Relaxed surfaces of CrTaTi4O12 (Cmmm)

Miller indices refer to the conventional cell with roughly a = 6.5 Å, b = 6.5 Å, c = 8.9 Å. A slab's termination, or an adsorbate's site, needn't be the most stable one. Unless it was free, the lattice is the bulk crystal's, which may come from another functional.

A (100) slab with OH added as an adsorbate (6 Cr, 1 H, 73 O, 6 Ta and 24 Ti atoms, net moment 1 μB), relaxed in r2SCAN with the first 66 atoms held:
110
Lattice="11.0577 0 0 -3.4062 10.52 0 0 0 24.0158" pbc="T T F"
O 0 -0.001 6.263
O 8.682 1.727 6.258
O 6.201 3.532 6.258
O 3.825 5.259 6.263
O 1.45 6.987 6.258
O -1.031 8.792 6.258
O 6.241 0.979 7.317
O 8.642 4.281 7.317
O -0.991 6.239 7.317
O 1.41 9.541 7.317
O 2.427 0.741 7.366
Ti 9.903 0.84 7.383
O -0.042 2.537 7.366
Ta 7.441 2.63 7.35
O 3.868 2.722 7.366
Ti 4.981 4.42 7.383
O 1.398 4.518 7.366
O 6.253 6.001 7.366
Ti 2.671 6.1 7.383
O 3.783 7.797 7.366
Ta 0.209 7.89 7.35
O 7.693 7.982 7.366
Ti -2.251 9.68 7.383
O 5.224 9.778 7.366
Ti 4.271 0.915 7.619
Cr 1.913 2.63 7.575
Ti -0.445 4.345 7.619
Ti 8.097 6.175 7.619
Cr 5.738 7.89 7.575
Ti 3.38 9.605 7.619
O -0.001 -0.001 8.77
O 8.609 1.78 8.819
O 6.274 3.479 8.819
O 3.825 5.259 8.77
O 1.377 7.04 8.819
O -0.958 8.739 8.819
O 4.315 0.883 9.466
O 1.913 2.63 9.474
O -0.489 4.377 9.466
O 8.141 6.143 9.466
O 5.739 7.89 9.474
O 3.337 9.637 9.466
Cr 0 0 10.758
Ta 5.529 0 10.758
O 1.998 0.181 10.758
O 6.668 1.566 10.758
Ti 8.717 1.702 10.758
Ti 3.048 1.804 10.758
O -0.443 1.957 10.758
O 4.269 3.303 10.758
Ti 0.777 3.456 10.758
Ti 6.166 3.558 10.758
O 8.216 3.694 10.758
O 1.828 5.079 10.758
Ta -1.703 5.26 10.758
Cr 3.826 5.26 10.758
O 5.824 5.441 10.758
O -0.564 6.826 10.758
Ti 1.485 6.962 10.758
Ti 6.874 7.064 10.758
O 3.382 7.217 10.758
O 8.095 8.563 10.758
Ti 4.603 8.716 10.758
Ti -1.066 8.818 10.758
O 0.984 8.954 10.758
O 5.653 10.339 10.758
O 1.913 2.63 12.046
O 5.734 7.888 12.013
O 4.311 0.882 12.055
O -0.487 4.375 12.055
O 8.14 6.12 12.051
O 3.33 9.647 12.054
O 0.008 0.038 12.742
O 8.616 1.775 12.706
O 6.276 3.486 12.707
O 3.825 5.242 12.745
O 1.375 7.044 12.701
O -0.946 8.748 12.699
Ti 4.263 0.913 13.899
Cr 1.914 2.634 13.944
Ti -0.446 4.357 13.898
Ti 8.083 6.172 13.884
Ti 3.377 9.629 13.882
O 7.657 8.005 14.004
Ti 9.905 0.863 14.119
Ti 4.987 4.417 14.137
O 1.402 4.524 14.149
Ti 2.678 6.088 14.117
O 3.85 7.783 14.084
Ti -2.258 9.684 14.108
O 2.419 0.743 14.156
O 6.248 0.976 14.184
O -0.037 2.543 14.172
Ta 7.445 2.637 14.171
O 3.87 2.719 14.159
O 8.642 4.283 14.188
O 6.265 5.994 14.185
O -0.99 6.24 14.207
Ta 0.211 7.889 14.168
Cr 5.734 7.905 14.244
O 1.412 9.543 14.215
O 5.206 9.803 14.168
O 3.826 5.263 15.248
O 1.48 7.009 15.249
O -1.062 8.775 15.246
O 7.617 10.474 15.248
O 8.687 1.739 15.266
O 6.196 3.514 15.268
O 5.879 7.967 15.98
H 6.009 8.885 16.274

A (100) slab with OH added as an adsorbate (6 Cr, 1 H, 73 O, 6 Ta and 24 Ti atoms), relaxed in r2SCAN with the first 66 atoms held:
110
Lattice="11.0577 0 0 -3.4062 10.52 0 0 0 24.0158" pbc="T T F"
O 0 -0.001 6.263
O 8.682 1.727 6.258
O 6.201 3.532 6.258
O 3.825 5.259 6.263
O 1.45 6.987 6.258
O -1.031 8.792 6.258
O 6.241 0.979 7.317
O 8.642 4.281 7.317
O -0.991 6.239 7.317
O 1.41 9.541 7.317
O 2.427 0.741 7.366
Ti 9.903 0.84 7.383
O -0.042 2.537 7.366
Ta 7.441 2.63 7.35
O 3.868 2.722 7.366
Ti 4.981 4.42 7.383
O 1.398 4.518 7.366
O 6.253 6.001 7.366
Ti 2.671 6.1 7.383
O 3.783 7.797 7.366
Ta 0.209 7.89 7.35
O 7.693 7.982 7.366
Ti -2.251 9.68 7.383
O 5.224 9.778 7.366
Ti 4.271 0.915 7.619
Cr 1.913 2.63 7.575
Ti -0.445 4.345 7.619
Ti 8.097 6.175 7.619
Cr 5.738 7.89 7.575
Ti 3.38 9.605 7.619
O -0.001 -0.001 8.77
O 8.609 1.78 8.819
O 6.274 3.479 8.819
O 3.825 5.259 8.77
O 1.377 7.04 8.819
O -0.958 8.739 8.819
O 4.315 0.883 9.466
O 1.913 2.63 9.474
O -0.489 4.377 9.466
O 8.141 6.143 9.466
O 5.739 7.89 9.474
O 3.337 9.637 9.466
Cr 0 0 10.758
Ta 5.529 0 10.758
O 1.998 0.181 10.758
O 6.668 1.566 10.758
Ti 8.717 1.702 10.758
Ti 3.048 1.804 10.758
O -0.443 1.957 10.758
O 4.269 3.303 10.758
Ti 0.777 3.456 10.758
Ti 6.166 3.558 10.758
O 8.216 3.694 10.758
O 1.828 5.079 10.758
Ta -1.703 5.26 10.758
Cr 3.826 5.26 10.758
O 5.824 5.441 10.758
O -0.564 6.826 10.758
Ti 1.485 6.962 10.758
Ti 6.874 7.064 10.758
O 3.382 7.217 10.758
O 8.095 8.563 10.758
Ti 4.603 8.716 10.758
Ti -1.066 8.818 10.758
O 0.984 8.954 10.758
O 5.653 10.339 10.758
O 4.318 0.879 12.044
O 1.935 2.605 12.019
O -0.492 4.379 11.986
O 8.103 6.161 12.017
O 5.73 7.894 12.035
O 3.339 9.634 12.04
O 8.589 1.76 12.688
O 6.256 3.473 12.688
O 3.842 5.272 12.65
O 1.404 7.08 12.684
O -0.952 8.771 12.684
O 7.649 10.507 12.657
Ti 4.271 0.918 13.897
Cr 1.921 2.625 13.898
Ti 8.113 6.169 13.856
Cr 5.731 7.893 13.936
Ti 3.39 9.598 13.897
O 1.461 4.506 13.995
O 2.43 0.73 14.132
Ti 9.909 0.892 14.107
O -0.011 2.491 14.059
Ta 7.442 2.636 14.147
O 3.879 2.724 14.122
O 8.591 4.295 14.125
Ti 5.014 4.427 14.123
O 6.232 6.009 14.126
Ti 2.621 6.07 14.089
O -1.029 6.303 14.059
O 3.77 7.795 14.142
Ta 0.203 7.896 14.136
O 7.68 7.993 14.123
Ti -2.247 9.656 14.123
O 5.224 9.787 14.135
O 6.243 0.984 14.202
O 1.41 9.534 14.21
Ti -0.437 4.343 14.265
O 11.054 0 15.2
O 8.707 1.756 15.238
O 6.193 3.539 15.248
O 3.811 5.256 15.193
O 1.396 6.917 15.239
O -1.041 8.787 15.246
O -0.355 4.508 16.048
H 0.189 5.19 16.463

A (100) slab (6 Cr, 72 O, 6 Ta and 24 Ti atoms), relaxed in r2SCAN with the first 66 atoms held:
108
Lattice="11.0577 0 0 -3.4062 10.52 0 0 0 24.0158" pbc="T T F"
O 0 -0.001 6.263
O 8.682 1.727 6.258
O 6.201 3.532 6.258
O 3.825 5.259 6.263
O 1.45 6.987 6.258
O -1.031 8.792 6.258
O 6.241 0.979 7.317
O 8.642 4.281 7.317
O -0.991 6.239 7.317
O 1.41 9.541 7.317
O 2.427 0.741 7.366
Ti 9.903 0.84 7.383
O -0.042 2.537 7.366
Ta 7.441 2.63 7.35
O 3.868 2.722 7.366
Ti 4.981 4.42 7.383
O 1.398 4.518 7.366
O 6.253 6.001 7.366
Ti 2.671 6.1 7.383
O 3.783 7.797 7.366
Ta 0.209 7.89 7.35
O 7.693 7.982 7.366
Ti -2.251 9.68 7.383
O 5.224 9.778 7.366
Ti 4.271 0.915 7.619
Cr 1.913 2.63 7.575
Ti -0.445 4.345 7.619
Ti 8.097 6.175 7.619
Cr 5.738 7.89 7.575
Ti 3.38 9.605 7.619
O -0.001 -0.001 8.77
O 8.609 1.78 8.819
O 6.274 3.479 8.819
O 3.825 5.259 8.77
O 1.377 7.04 8.819
O -0.958 8.739 8.819
O 4.315 0.883 9.466
O 1.913 2.63 9.474
O -0.489 4.377 9.466
O 8.141 6.143 9.466
O 5.739 7.89 9.474
O 3.337 9.637 9.466
Cr 0 0 10.758
Ta 5.529 0 10.758
O 1.998 0.181 10.758
O 6.668 1.566 10.758
Ti 8.717 1.702 10.758
Ti 3.048 1.804 10.758
O -0.443 1.957 10.758
O 4.269 3.303 10.758
Ti 0.777 3.456 10.758
Ti 6.166 3.558 10.758
O 8.216 3.694 10.758
O 1.828 5.079 10.758
Ta -1.703 5.26 10.758
Cr 3.826 5.26 10.758
O 5.824 5.441 10.758
O -0.564 6.826 10.758
Ti 1.485 6.962 10.758
Ti 6.874 7.064 10.758
O 3.382 7.217 10.758
O 8.095 8.563 10.758
Ti 4.603 8.716 10.758
Ti -1.066 8.818 10.758
O 0.984 8.954 10.758
O 5.653 10.339 10.758
O 4.314 0.882 12.049
O 1.913 2.63 12.042
O -0.489 4.377 12.049
O 8.139 6.142 12.049
O 5.739 7.89 12.042
O 3.337 9.637 12.049
O 0 0.001 12.746
O 8.61 1.781 12.696
O 6.275 3.48 12.696
O 3.826 5.26 12.747
O 1.378 7.041 12.697
O -0.957 8.74 12.696
Ti 4.269 0.912 13.897
Cr 1.913 2.631 13.941
Ti -0.443 4.349 13.897
Ti 8.095 6.174 13.897
Cr 5.738 7.891 13.942
Ti 3.382 9.609 13.897
O 2.426 0.742 14.15
Ti 9.905 0.843 14.131
O -0.042 2.539 14.15
O 3.868 2.722 14.15
Ti 4.979 4.419 14.133
O 1.399 4.519 14.15
Ti 2.673 6.103 14.134
O 7.694 7.982 14.149
Ti -2.253 9.679 14.134
O 5.225 9.779 14.149
O 6.242 0.979 14.196
Ta 7.443 2.631 14.165
O 8.643 4.281 14.198
O 6.252 6.002 14.15
O -0.991 6.239 14.198
O 3.784 7.799 14.152
Ta 0.21 7.89 14.165
O 1.41 9.542 14.2
O 0 0.001 15.254
O 8.682 1.728 15.257
O 6.202 3.532 15.258
O 3.826 5.26 15.254
O 1.45 6.988 15.259
O -1.031 8.792 15.258

A (100) slab (6 Cr, 72 O, 6 Ta and 24 Ti atoms), relaxed in HSE06+D4 with the first 66 atoms held:
108
Lattice="11.0577 0 0 -3.4062 10.52 0 0 0 24.0158" pbc="T T F"
O 0 -0.001 6.263
O 8.682 1.727 6.258
O 6.201 3.532 6.258
O 3.825 5.259 6.263
O 1.45 6.987 6.258
O -1.031 8.792 6.258
O 6.241 0.979 7.317
O 8.642 4.281 7.317
O -0.991 6.239 7.317
O 1.41 9.541 7.317
O 2.427 0.741 7.366
Ti 9.903 0.84 7.383
O -0.042 2.537 7.366
Ta 7.441 2.63 7.35
O 3.868 2.722 7.366
Ti 4.981 4.42 7.383
O 1.398 4.518 7.366
O 6.253 6.001 7.366
Ti 2.671 6.1 7.383
O 3.783 7.797 7.366
Ta 0.209 7.89 7.35
O 7.693 7.982 7.366
Ti -2.251 9.68 7.383
O 5.224 9.778 7.366
Ti 4.271 0.915 7.619
Cr 1.913 2.63 7.575
Ti -0.445 4.345 7.619
Ti 8.097 6.175 7.619
Cr 5.738 7.89 7.575
Ti 3.38 9.605 7.619
O -0.001 -0.001 8.77
O 8.609 1.78 8.819
O 6.274 3.479 8.819
O 3.825 5.259 8.77
O 1.377 7.04 8.819
O -0.958 8.739 8.819
O 4.315 0.883 9.466
O 1.913 2.63 9.474
O -0.489 4.377 9.466
O 8.141 6.143 9.466
O 5.739 7.89 9.474
O 3.337 9.637 9.466
Cr 0 0 10.758
Ta 5.529 0 10.758
O 1.998 0.181 10.758
O 6.668 1.566 10.758
Ti 8.717 1.702 10.758
Ti 3.048 1.804 10.758
O -0.443 1.957 10.758
O 4.269 3.303 10.758
Ti 0.777 3.456 10.758
Ti 6.166 3.558 10.758
O 8.216 3.694 10.758
O 1.828 5.079 10.758
Ta -1.703 5.26 10.758
Cr 3.826 5.26 10.758
O 5.824 5.441 10.758
O -0.564 6.826 10.758
Ti 1.485 6.962 10.758
Ti 6.874 7.064 10.758
O 3.382 7.217 10.758
O 8.095 8.563 10.758
Ti 4.603 8.716 10.758
Ti -1.066 8.818 10.758
O 0.984 8.954 10.758
O 5.653 10.339 10.758
O 4.31 0.886 12.032
O 1.913 2.63 12.014
O -0.484 4.373 12.032
O 8.135 6.146 12.032
O 5.738 7.89 12.014
O 3.341 9.633 12.032
O 0.001 0.001 12.738
O 8.614 1.778 12.673
O 6.27 3.483 12.673
O 3.826 5.261 12.738
O 1.382 7.038 12.673
O -0.962 8.743 12.673
Ti 4.27 0.916 13.867
Cr 1.913 2.63 13.916
Ti -0.444 4.344 13.867
Ti 8.095 6.176 13.867
Cr 5.739 7.89 13.916
Ti 3.382 9.604 13.867
O 2.437 0.74 14.109
Ti 9.905 0.838 14.096
O -0.047 2.546 14.109
Ta 7.442 2.63 14.13
O 3.873 2.715 14.109
Ti 4.978 4.422 14.096
O 1.39 4.521 14.109
O 6.262 6 14.109
Ti 2.673 6.098 14.096
O 3.779 7.806 14.109
Ta 0.21 7.89 14.13
O 7.698 7.975 14.109
Ti -2.254 9.682 14.096
O 5.215 9.781 14.109
O 6.238 0.975 14.15
O 8.645 4.285 14.151
O -0.994 6.235 14.15
O 1.413 9.545 14.151
O 0 0.001 15.204
O 8.683 1.728 15.209
O 6.201 3.533 15.209
O 3.826 5.261 15.204
O 1.451 6.988 15.209
O -1.031 8.793 15.209

A (100) slab with OH added as an adsorbate (6 Cr, 1 H, 73 O, 6 Ta and 24 Ti atoms, net moment 1 μB), relaxed in HSE06+D4 with the first 66 atoms held:
110
Lattice="11.0577 0 0 -3.4062 10.52 0 0 0 24.0158" pbc="T T F"
O 0 -0.001 6.263
O 8.682 1.727 6.258
O 6.201 3.532 6.258
O 3.825 5.259 6.263
O 1.45 6.987 6.258
O -1.031 8.792 6.258
O 6.241 0.979 7.317
O 8.642 4.281 7.317
O -0.991 6.239 7.317
O 1.41 9.541 7.317
O 2.427 0.741 7.366
Ti 9.903 0.84 7.383
O -0.042 2.537 7.366
Ta 7.441 2.63 7.35
O 3.868 2.722 7.366
Ti 4.981 4.42 7.383
O 1.398 4.518 7.366
O 6.253 6.001 7.366
Ti 2.671 6.1 7.383
O 3.783 7.797 7.366
Ta 0.209 7.89 7.35
O 7.693 7.982 7.366
Ti -2.251 9.68 7.383
O 5.224 9.778 7.366
Ti 4.271 0.915 7.619
Cr 1.913 2.63 7.575
Ti -0.445 4.345 7.619
Ti 8.097 6.175 7.619
Cr 5.738 7.89 7.575
Ti 3.38 9.605 7.619
O -0.001 -0.001 8.77
O 8.609 1.78 8.819
O 6.274 3.479 8.819
O 3.825 5.259 8.77
O 1.377 7.04 8.819
O -0.958 8.739 8.819
O 4.315 0.883 9.466
O 1.913 2.63 9.474
O -0.489 4.377 9.466
O 8.141 6.143 9.466
O 5.739 7.89 9.474
O 3.337 9.637 9.466
Cr 0 0 10.758
Ta 5.529 0 10.758
O 1.998 0.181 10.758
O 6.668 1.566 10.758
Ti 8.717 1.702 10.758
Ti 3.048 1.804 10.758
O -0.443 1.957 10.758
O 4.269 3.303 10.758
Ti 0.777 3.456 10.758
Ti 6.166 3.558 10.758
O 8.216 3.694 10.758
O 1.828 5.079 10.758
Ta -1.703 5.26 10.758
Cr 3.826 5.26 10.758
O 5.824 5.441 10.758
O -0.564 6.826 10.758
Ti 1.485 6.962 10.758
Ti 6.874 7.064 10.758
O 3.382 7.217 10.758
O 8.095 8.563 10.758
Ti 4.603 8.716 10.758
Ti -1.066 8.818 10.758
O 0.984 8.954 10.758
O 5.653 10.339 10.758
O 4.313 0.881 12.028
O 1.938 2.611 11.992
O -0.491 4.382 11.977
O 8.099 6.163 12.003
O 5.728 7.89 12.008
O 3.343 9.631 12.024
O 3.835 5.269 12.51
O 8.592 1.76 12.682
O 6.248 3.48 12.673
O 1.407 7.068 12.667
O -0.955 8.772 12.678
O 7.652 10.502 12.749
Ti 8.113 6.17 13.829
Ti 4.268 0.915 13.869
Cr 1.925 2.623 13.876
O 1.462 4.508 13.937
Cr 5.726 7.885 13.914
Ti 3.395 9.594 13.869
O -0.013 2.496 14.043
O -1.037 6.305 14.017
O 2.444 0.728 14.119
Ti 9.949 0.871 14.095
Ta 7.479 2.608 14.113
O 3.89 2.716 14.062
O 8.588 4.297 14.084
Ti 5.068 4.386 14.097
O 6.235 5.999 14.061
Ti 2.564 6.095 14.066
O 3.761 7.796 14.079
Ta 0.167 7.92 14.101
O 7.681 7.978 14.116
Ti -2.283 9.672 14.113
O 5.21 9.782 14.121
O 6.24 0.982 14.158
Ti -0.436 4.339 14.203
O 1.414 9.533 14.165
O 3.814 5.256 15.065
O 11.056 0.001 15.222
O 8.706 1.756 15.216
O 6.195 3.537 15.209
O 1.392 6.913 15.196
O -1.037 8.784 15.226
O -0.348 4.522 15.97
H 0.167 5.215 16.396

A (100) slab with OH added as an adsorbate (6 Cr, 1 H, 73 O, 6 Ta and 24 Ti atoms, net moment 1 μB), relaxed in HSE06+D4 with the first 66 atoms held:
110
Lattice="11.0577 0 0 -3.4062 10.52 0 0 0 24.0158" pbc="T T F"
O 0 -0.001 6.263
O 8.682 1.727 6.258
O 6.201 3.532 6.258
O 3.825 5.259 6.263
O 1.45 6.987 6.258
O -1.031 8.792 6.258
O 6.241 0.979 7.317
O 8.642 4.281 7.317
O -0.991 6.239 7.317
O 1.41 9.541 7.317
O 2.427 0.741 7.366
Ti 9.903 0.84 7.383
O -0.042 2.537 7.366
Ta 7.441 2.63 7.35
O 3.868 2.722 7.366
Ti 4.981 4.42 7.383
O 1.398 4.518 7.366
O 6.253 6.001 7.366
Ti 2.671 6.1 7.383
O 3.783 7.797 7.366
Ta 0.209 7.89 7.35
O 7.693 7.982 7.366
Ti -2.251 9.68 7.383
O 5.224 9.778 7.366
Ti 4.271 0.915 7.619
Cr 1.913 2.63 7.575
Ti -0.445 4.345 7.619
Ti 8.097 6.175 7.619
Cr 5.738 7.89 7.575
Ti 3.38 9.605 7.619
O -0.001 -0.001 8.77
O 8.609 1.78 8.819
O 6.274 3.479 8.819
O 3.825 5.259 8.77
O 1.377 7.04 8.819
O -0.958 8.739 8.819
O 4.315 0.883 9.466
O 1.913 2.63 9.474
O -0.489 4.377 9.466
O 8.141 6.143 9.466
O 5.739 7.89 9.474
O 3.337 9.637 9.466
Cr 0 0 10.758
Ta 5.529 0 10.758
O 1.998 0.181 10.758
O 6.668 1.566 10.758
Ti 8.717 1.702 10.758
Ti 3.048 1.804 10.758
O -0.443 1.957 10.758
O 4.269 3.303 10.758
Ti 0.777 3.456 10.758
Ti 6.166 3.558 10.758
O 8.216 3.694 10.758
O 1.828 5.079 10.758
Ta -1.703 5.26 10.758
Cr 3.826 5.26 10.758
O 5.824 5.441 10.758
O -0.564 6.826 10.758
Ti 1.485 6.962 10.758
Ti 6.874 7.064 10.758
O 3.382 7.217 10.758
O 8.095 8.563 10.758
Ti 4.603 8.716 10.758
Ti -1.066 8.818 10.758
O 0.984 8.954 10.758
O 5.653 10.339 10.758
O 4.307 0.885 12.038
O 1.913 2.63 12.017
O -0.483 4.372 12.038
O 8.136 6.125 12.033
O 5.736 7.888 11.993
O 3.335 9.643 12.037
O 0.01 0.038 12.737
O 8.62 1.774 12.684
O 6.272 3.485 12.684
O 3.823 5.24 12.742
O 1.378 7.04 12.679
O -0.951 8.75 12.677
Ti 4.261 0.914 13.87
Cr 1.913 2.633 13.919
Ti -0.445 4.355 13.869
Ti 8.078 6.176 13.855
Ti 3.38 9.624 13.853
O 3.845 7.792 14.045
O 7.66 7.997 13.974
O 2.429 0.741 14.118
Ti 9.909 0.861 14.085
O 6.245 0.971 14.143
O -0.043 2.551 14.131
Ta 7.444 2.637 14.137
O 3.873 2.709 14.121
O 8.643 4.287 14.145
Ti 4.981 4.419 14.102
O 1.391 4.525 14.112
O 6.267 5.997 14.131
Ti 2.68 6.086 14.087
Ta 0.211 7.888 14.134
Ti -2.261 9.684 14.075
O 5.204 9.797 14.12
O -0.994 6.237 14.161
Cr 5.731 7.905 14.191
O 1.415 9.545 14.167
O 8.687 1.734 15.217
O 6.197 3.519 15.219
O 3.824 5.261 15.204
O 1.479 7.008 15.204
O -1.062 8.776 15.2
O 7.619 10.477 15.202
O 5.865 7.954 15.91
H 6.025 8.859 16.222
